Relaxed structures: P63/m Si3N4(11-20) on P42/mnm TiO2(110)

1 cell of Si3N4(11-20) on 2 of TiO2(110), with [0001] along [001]; the film is strained by +1.9% and −1.4% in the plane and +0.2% along its normal. The learned potential PET-MAD placed the film on the substrate, for up to three pairs of terminations. DFT then relaxed up to 6 Å on each side of the interface, with the rest of the substrate held and the rest of the film rigid, and the same atoms of each slab alone.

The strained slab of P63/m Si3N4(11-20) alone (40 N and 30 Si atoms), relaxed in r2SCAN+rVV10:
70
Lattice="2.9574 0 0 0 12.9754 0 0 0 33.6" pbc="T T F"
N 2.95 6.964 6.816
Si 1.471 6.583 7.361
N 1.478 4.7 7.693
Si 2.956 3.993 8.13
N 1.477 0.447 8.221
Si 2.956 0.826 8.807
N 2.956 2.687 9.139
N 1.475 6.994 9.217
Si 1.476 8.398 10.055
N 2.954 9.24 10.313
Si 1.475 5.887 10.492
N 2.954 0.445 10.626
N 2.954 4.991 10.57
Si 2.955 3.202 10.743
Si 1.475 0.021 11.373
N 1.477 2.939 11.616
N 1.476 11.238 11.618
Si 2.954 10.375 11.668
N 1.476 7.145 11.846
Si 2.955 7.553 12.786
N 1.476 0.604 13.024
N 2.954 9.241 12.999
Si 1.475 2.305 13.205
N 2.954 2.792 14.001
N 2.956 6.829 14.374
N 2.957 11.615 14.393
Si 1.478 12.536 14.371
Si 2.954 9.9 14.588
Si 1.478 6.412 15.207
Si 2.954 3.775 15.425
N 1.475 4.697 15.406
N 1.475 9.476 15.418
N 1.476 0.55 15.792
Si 2.954 1.032 16.588
N 2.954 2.739 16.804
N 1.476 7.085 16.797
Si 1.475 8.793 17.01
N 2.954 9.279 17.805
N 2.956 0.342 18.179
N 2.957 5.128 18.198
Si 1.478 6.048 18.176
Si 2.954 3.412 18.393
Si 1.478 12.899 19.011
N 1.475 2.989 19.223
Si 2.954 10.262 19.23
N 1.475 11.184 19.21
N 1.476 7.037 19.596
Si 2.954 7.519 20.393
N 1.476 0.597 20.602
N 2.954 9.226 20.609
Si 1.476 2.283 20.808
N 2.954 2.704 21.762
Si 1.477 12.439 21.923
N 2.954 6.876 21.985
N 2.956 11.575 21.999
Si 2.953 9.825 22.237
Si 1.476 6.632 22.849
N 1.475 9.407 23.007
Si 2.955 3.938 23.134
N 1.476 4.852 23.117
N 1.476 0.588 23.285
Si 2.955 1.431 23.515
N 2.951 2.816 24.389
N 1.472 7.147 24.457
Si 1.473 8.971 24.79
Si 1.472 5.773 25.386
N 2.952 9.347 25.395
N 2.951 5.098 25.866
Si 2.95 3.21 26.228
N 1.472 2.841 26.784

The interface (40 N, 48 O, 30 Si and 24 Ti atoms), relaxed in r2SCAN+rVV10:
142
Lattice="2.9574 0 0 0 12.9754 0 0 0 53.76" pbc="T T F"
O 0.01 6.484 6.968
O 0.01 12.972 6.968
Ti 1.497 0.003 8.03
Ti 1.497 6.491 8.03
O 1.484 2.026 8.096
O 1.485 4.46 8.101
O 1.484 8.514 8.096
O 1.485 10.948 8.101
Ti 0.004 3.245 8.423
Ti 0.004 9.732 8.423
O 0 0.003 9.506
O 0 6.491 9.506
O 0 3.242 10.22
O 0 9.73 10.22
Ti 0.012 -0.001 11.358
Ti 0.012 6.487 11.358
O 1.478 1.298 11.467
O 1.478 5.187 11.467
O 1.478 7.786 11.467
O 1.478 11.675 11.467
Ti 1.478 3.243 11.579
Ti 1.478 9.731 11.579
O 0 3.244 12.755
O 0 9.732 12.755
O 0 0 13.459
O 0 6.488 13.459
Ti 1.479 0 14.729
O 1.479 1.974 14.729
Ti 0 3.244 14.729
O 1.479 4.514 14.729
Ti 1.479 6.488 14.729
O 1.479 8.462 14.729
Ti 0 9.732 14.729
O 1.479 11.001 14.729
O 0 0 15.998
O 0 6.488 15.998
O 0 3.244 16.703
O 0 9.732 16.703
Ti 0 0 17.972
O 1.479 1.27 17.972
Ti 1.479 3.244 17.972
O 1.479 5.218 17.972
Ti 0 6.488 17.972
O 1.479 7.758 17.972
Ti 1.479 9.732 17.972
O 1.479 11.705 17.972
O 0 3.244 19.242
O 0 9.732 19.242
O 0 0 19.946
O 0 6.488 19.946
Ti 1.479 0.029 21.139
O 1.479 1.967 21.186
Ti 1.479 6.466 21.153
O 1.479 8.452 21.198
Ti 0 9.722 21.166
Ti 0 3.227 21.325
O 1.479 4.532 21.291
O 1.479 11.018 21.278
O 0 0.119 22.505
O 0 6.516 22.542
O 0 3.095 23.233
O 2.957 9.561 23.206
Ti 2.957 6.451 24.339
O 1.478 11.596 24.306
Ti 2.957 12.791 24.295
Ti 1.478 9.591 24.406
O 1.478 5.214 24.618
Ti 1.478 3.28 24.683
O 1.478 7.695 24.703
O 1.478 1.064 25.096
O 2.957 3.2 25.749
O 2.957 9.887 25.742
N 2.957 12.512 26.576
Si 1.478 0.48 26.723
Si 2.957 10.814 27.116
N 1.478 10.562 27.914
N 1.478 1.469 28.057
Si 2.957 2.003 28.916
N 2.956 3.666 29.111
N 1.478 7.989 29.088
Si 1.478 9.642 29.441
N 2.956 10.167 30.192
N 2.957 1.177 30.448
N 2.957 6.052 30.531
Si 1.478 6.961 30.47
Si 2.956 4.341 30.688
Si 1.478 0.814 31.32
N 1.477 3.896 31.54
Si 2.957 11.168 31.598
N 1.478 12.082 31.563
N 1.478 7.934 31.932
Si 2.957 8.405 32.716
N 1.478 1.495 32.91
N 2.956 10.119 32.948
Si 1.477 3.206 33.136
N 2.955 3.693 33.931
Si 1.479 0.461 34.302
N 0 7.73 34.304
N 0.001 12.516 34.324
Si 2.955 10.801 34.519
Si 1.479 7.313 35.137
N 1.477 5.598 35.336
N 1.477 10.377 35.349
Si 2.955 4.676 35.356
N 1.477 1.451 35.722
Si 2.956 1.933 36.519
N 2.955 3.64 36.734
N 1.478 7.986 36.727
Si 1.477 9.694 36.94
N 2.955 10.18 37.736
N 0 1.243 38.109
N 0.001 6.029 38.129
Si 1.479 6.949 38.106
Si 2.955 4.313 38.324
Si 1.479 0.825 38.942
N 1.477 12.085 39.141
N 1.477 3.89 39.153
Si 2.955 11.163 39.161
N 1.477 7.938 39.527
Si 2.956 8.421 40.324
N 1.478 1.498 40.532
N 2.955 10.127 40.539
Si 1.478 3.217 40.746
N 2.956 3.673 41.519
Si 1.478 0.444 41.886
N 2.955 7.728 41.894
N 2.957 12.514 41.902
Si 2.955 10.8 42.132
Si 1.477 7.292 42.753
N 1.477 5.579 42.867
Si 2.956 4.679 42.982
N 1.476 10.447 42.98
N 1.476 1.376 43.365
Si 2.954 2.064 44.028
N 0 3.669 44.34
N 1.471 7.951 44.308
Si 1.475 9.593 44.515
N 2.953 10.158 45.335
N 2.954 1.134 45.643
Si 1.476 0.437 46.005
Si 2.953 10.922 46.853
N 1.475 11.986 46.857

The strained slab of P63/m Si3N4(11-20) alone (40 N and 30 Si atoms), relaxed in r2SCAN+rVV10:
70
Lattice="2.9574 0 0 0 12.9754 0 0 0 33.6" pbc="T T F"
N 2.955 12.358 6.626
Si 2.955 10.557 6.808
Si 1.476 12.664 7.432
N 1.476 10.749 7.928
N 1.476 1.132 8.323
Si 2.955 1.798 9.075
N 2.955 3.487 9.204
N 1.476 8.117 9.16
Si 1.476 9.781 9.47
N 2.955 10.287 10.236
N 2.955 6.034 10.47
Si 1.476 6.976 10.467
N 2.955 1.118 10.662
Si 2.954 4.306 10.731
Si 1.476 0.774 11.493
N 1.476 3.904 11.627
Si 2.955 11.155 11.73
N 1.476 12.054 11.754
N 1.476 7.878 11.997
Si 2.955 8.357 12.797
N 1.476 1.493 13.047
N 2.954 10.072 13.05
Si 1.476 3.194 13.239
N 2.954 3.681 14.034
Si 1.478 0.45 14.405
N 2.956 7.718 14.408
N 2.957 12.505 14.427
Si 2.954 10.789 14.622
Si 1.478 7.301 15.24
N 1.476 5.586 15.439
Si 2.954 4.664 15.459
N 1.476 10.366 15.452
N 1.476 1.439 15.825
Si 2.954 1.921 16.622
N 2.954 3.628 16.838
N 1.477 7.974 16.83
Si 1.476 9.682 17.044
N 2.954 10.169 17.839
N 2.956 1.231 18.212
N 2.957 6.017 18.232
Si 1.478 6.937 18.209
Si 2.954 4.302 18.427
Si 1.478 0.814 19.045
N 1.476 12.074 19.244
N 1.476 3.878 19.257
Si 2.954 11.152 19.264
N 1.476 7.927 19.63
Si 2.954 8.409 20.427
N 1.477 1.486 20.635
N 2.954 10.116 20.642
Si 1.476 3.205 20.849
N 2.954 3.662 21.623
Si 1.476 0.432 21.989
N 2.954 7.717 21.997
N 2.955 12.502 22.005
Si 2.953 10.789 22.235
Si 1.475 7.28 22.856
N 1.476 5.567 22.97
Si 2.955 4.667 23.085
N 1.475 10.436 23.083
N 1.475 1.365 23.468
Si 2.953 2.052 24.131
N 2.956 3.657 24.443
N 1.47 7.939 24.411
Si 1.474 9.582 24.618
N 2.952 10.146 25.438
N 2.953 1.122 25.747
Si 1.474 0.425 26.108
Si 2.951 10.91 26.956
N 1.474 11.974 26.96
